Relaxed surfaces of Tm2GeTe (R-3m)

Miller indices refer to the conventional cell with roughly a = 4.2 Å, c = 21.0 Å. A slab's termination, or an adsorbate's site, needn't be the most stable one. Unless it was free, the lattice is the bulk crystal's, which may come from another functional.

A (10-14) slab with H added as an adsorbate (Ge6HTe6Tm12), relaxed in RPBE with the first 14 atoms held:
25
Lattice="8.4701 0 0 0 8.6115 0 0 0 21.6108" pbc="T T F"
Te 2.118 2.219 6.397
Te 6.353 2.219 6.397
Ge 2.118 6.501 6.495
Ge 6.353 6.501 6.495
Tm 0 4.606 6.585
Tm 4.235 4.606 6.585
Tm 0 8.458 6.749
Tm 4.235 8.458 6.749
Tm 2.118 6.668 9.454
Tm 6.353 6.668 9.454
Ge 0 0 9.555
Ge 4.235 0 9.555
Te 0 4.306 9.555
Te 4.235 4.306 9.555
Tm 2.118 1.92 9.56
Tm 6.353 1.945 9.634
Tm 0.017 0.206 12.328
Tm 4.218 0.206 12.328
Tm 4.361 4.086 12.51
Tm 8.344 4.086 12.51
Ge 6.353 2.122 12.648
Ge 2.118 2.301 12.623
Te 2.118 6.374 12.704
Te 6.353 6.494 12.751
H 2.118 0.823 13.363

A (10-14) slab with H added as an adsorbate (Ge6HTe6Tm12), relaxed in RPBE with the first 14 atoms held:
25
Lattice="8.4701 0 0 0 8.6115 0 0 0 21.6108" pbc="T T F"
Te 2.118 2.219 6.397
Te 6.353 2.219 6.397
Ge 2.118 6.501 6.495
Ge 6.353 6.501 6.495
Tm 0 4.606 6.585
Tm 4.235 4.606 6.585
Tm 0 8.458 6.749
Tm 4.235 8.458 6.749
Tm 2.118 6.668 9.454
Tm 6.353 6.668 9.454
Ge 0 0 9.555
Ge 4.235 0 9.555
Te 0 4.306 9.555
Te 4.235 4.306 9.555
Tm 2.121 1.941 9.639
Tm 6.349 1.941 9.639
Tm 0 0.16 12.334
Tm 4.235 0.105 12.362
Tm 0 4.01 12.496
Tm 4.235 4.071 12.528
Ge 2.167 2.112 12.631
Ge 6.303 2.112 12.631
Te 2.099 6.396 12.732
Te 6.371 6.396 12.732
H 0 2.067 13.333

A (10-14) slab with NH added as an adsorbate (Ge6HNTe6Tm12), relaxed in RPBE with the first 14 atoms held:
26
Lattice="8.4701 0 0 0 8.6115 0 0 0 21.6108" pbc="T T F"
Te 2.118 2.219 6.397
Te 6.353 2.219 6.397
Ge 2.118 6.501 6.495
Ge 6.353 6.501 6.495
Tm 0 4.606 6.585
Tm 4.235 4.606 6.585
Tm 0 8.458 6.749
Tm 4.235 8.458 6.749
Tm 2.118 6.668 9.454
Tm 6.353 6.668 9.454
Ge 0 0 9.555
Ge 4.235 0 9.555
Te 0 4.306 9.555
Te 4.235 4.306 9.555
Tm 2.118 1.974 9.587
Tm 6.353 1.959 9.674
Tm 4.41 0.052 12.344
Tm 8.295 0.052 12.344
Ge 2.118 1.794 12.517
Tm 0.2 3.934 12.624
Tm 4.035 3.934 12.624
Te 2.118 6.534 12.566
Ge 6.353 2.117 12.663
Te 6.353 6.234 12.748
N 2.118 3.412 13.734
H 2.117 3.089 14.708
